Relaxed surfaces of Fe3GeSn (R-3m)

Miller indices refer to the conventional cell with roughly a = 5.2 Å, c = 19.9 Å. A slab's termination, or an adsorbate's site, needn't be the most stable one. Unless it was free, the lattice is the bulk crystal's, which may come from another functional.

A (0001) slab (12 Fe, 4 Ge and 4 Sn atoms, net moment 29.5 μB), relaxed in r2SCAN with the first 6 atoms held:
20
Lattice="5.1014 0 0 -2.5507 4.4179 0 0 0 25.586" pbc="T T F"
Ge 2.551 1.473 11.598
Fe 0 1.444 11.661
Fe -1.3 3.696 11.661
Fe 1.3 3.696 11.661
Sn 0 2.945 13.925
Sn 0 0 13.993
Sn 0 0 7.025
Sn 2.551 1.473 7.145
Fe 1.25 0.721 9.466
Fe 3.852 0.721 9.466
Ge 0 2.945 9.498
Fe 2.551 2.975 9.466
Ge 2.551 1.473 16.235
Fe 0 1.496 16.273
Fe -1.255 3.67 16.273
Fe 1.255 3.67 16.273
Fe 2.551 0.002 18.356
Fe 1.277 2.208 18.356
Fe 3.825 2.208 18.356
Ge 0 0 18.633

A (0001) slab (24 Fe, 8 Ge and 8 Sn atoms, net moment 59.9 μB), relaxed in r2SCAN:
40
Lattice="5.1014 0 0 0 8.8359 0 0 0 27.9185" pbc="T T F"
Sn 0 8.578 7.054
Sn 2.551 1.395 7.176
Ge 2.551 7.192 9.323
Ge 0 2.821 9.359
Fe 2.551 2.779 9.431
Fe 0 7.226 9.353
Fe 1.252 0.542 9.49
Fe 3.849 0.542 9.49
Fe 1.306 4.984 9.568
Fe 3.795 4.984 9.568
Ge 2.551 1.443 11.608
Fe 1.296 3.691 11.648
Fe 3.806 3.691 11.648
Ge 0 5.896 11.594
Fe 1.257 8.106 11.623
Fe 3.844 8.106 11.623
Fe 0 1.47 11.657
Fe 2.551 5.861 11.66
Sn 0 2.95 13.941
Sn 2.551 7.363 13.918
Sn 2.551 4.418 14.001
Sn 0 8.831 13.978
Fe 0 1.476 16.262
Ge 2.551 1.502 16.31
Fe 1.257 3.675 16.296
Fe 3.844 3.675 16.296
Ge 0 5.885 16.324
Fe 2.551 5.921 16.258
Fe 1.296 8.09 16.27
Fe 3.806 8.09 16.27
Fe 1.252 2.403 18.429
Fe 3.849 2.403 18.429
Fe 1.306 6.797 18.351
Fe 3.795 6.797 18.351
Fe 2.551 0.166 18.488
Ge 0 0.124 18.559
Fe 0 4.555 18.566
Ge 2.551 4.589 18.595
Sn 2.551 1.55 20.743
Sn 0 3.204 20.864

A (10-11) slab (18 Fe, 6 Ge and 6 Sn atoms, net moment 44.9 μB), relaxed in r2SCAN:
30
Lattice="5.1014 0 0 -2.5507 6.9431 0 0 0 26.2306" pbc="T T F"
Ge 0 3.562 7.025
Fe 2.551 3.859 7.175
Sn 2.551 6.434 7.696
Fe 1.284 1.874 8.399
Fe 3.818 1.874 8.399
Fe -1.304 4.211 9.236
Fe 1.304 4.211 9.236
Sn 0 6.588 9.349
Fe 2.551 2.228 10.498
Ge 0 2.301 10.509
Fe 0 4.731 11.432
Ge 2.551 4.661 11.408
Sn 2.551 0.336 12.342
Fe 1.254 2.74 12.681
Fe 3.847 2.74 12.681
Fe -1.254 5.14 13.55
Fe 1.254 5.14 13.55
Sn 0 0.601 13.888
Fe 0 3.149 14.799
Ge 2.551 3.219 14.822
Ge 0 5.579 15.722
Fe 2.551 5.652 15.733
Sn 0 1.293 16.882
Fe -1.304 3.669 16.994
Fe 1.304 3.669 16.994
Fe -1.284 6.006 17.832
Fe 1.284 6.006 17.832
Sn 2.551 1.446 18.535
Fe 2.551 4.021 19.055
Ge 0 4.318 19.206

A (01-12) slab (18 Fe, 6 Ge and 6 Sn atoms, net moment 45.8 μB), relaxed in r2SCAN:
30
Lattice="5.1014 0 0 0 7.3968 0 0 0 24.6601" pbc="T T F"
Ge 0 2.24 7.044
Fe 2.551 2.08 7.156
Sn 2.551 6.783 7.228
Fe 1.363 4.249 7.547
Fe 3.739 4.249 7.547
Sn 0 6.187 8.785
Fe 1.251 1.191 9.058
Fe 3.85 1.191 9.058
Fe 0 3.385 9.518
Ge 2.551 3.373 9.542
Fe 0 0.426 11.094
Ge 2.551 0.406 11.097
Fe 1.242 2.596 11.554
Fe 3.859 2.596 11.554
Sn 0 5.088 11.602
Sn 2.551 4.428 13.059
Fe 1.309 6.92 13.106
Fe 3.793 6.92 13.106
Ge 0 1.713 13.563
Fe 2.551 1.693 13.566
Ge 0 6.143 15.118
Fe 2.551 6.131 15.142
Fe 1.3 0.929 15.602
Fe 3.802 0.929 15.602
Sn 2.551 3.329 15.875
Fe 1.188 5.267 17.113
Fe 3.913 5.267 17.113
Sn 0 2.733 17.432
Fe 0 0.039 17.505
Ge 2.551 7.276 17.617
